Relaxed crystal structures

Ba6AgO2 (R-3), relaxed in r2SCAN+rVV10:
{"group": "R-3", "cell": {"a": 7.283, "c": 22.374}, "sites": [["Ba", "18f", 0.3609, 0.0033, 0.0683], ["O", "6c", 0, 0, 0.331], ["Ag", "3b", 0, 0, 0.5]]}

Ba4Sb2O (I4mm), relaxed in r2SCAN+rVV10:
{"group": "I4mm", "cell": {"a": 5.221, "c": 18.497}, "sites": [["Ba", "4b", 0, 0.5, 0], ["Ba", "2a", 0, 0, 0.1651], ["Ba", "2a", 0, 0, 0.8198], ["Sb", "2a", 0, 0, 0.3618], ["Sb", "2a", 0, 0, 0.6354], ["O", "2a", 0, 0, 0.0189]]}

Ba4In2O (I41/amd), relaxed in r2SCAN+rVV10:
{"group": "I4_1/amd", "origin": 2, "cell": {"a": 5.476, "c": 30.518}, "sites": [["Ba", "8e", 0, 0.25, 0.1314], ["Ba", "8e", 0, 0.25, 0.7878], ["In", "8e", 0, 0.25, 0.287], ["O", "4a", 0, 0.75, 0.125]]}
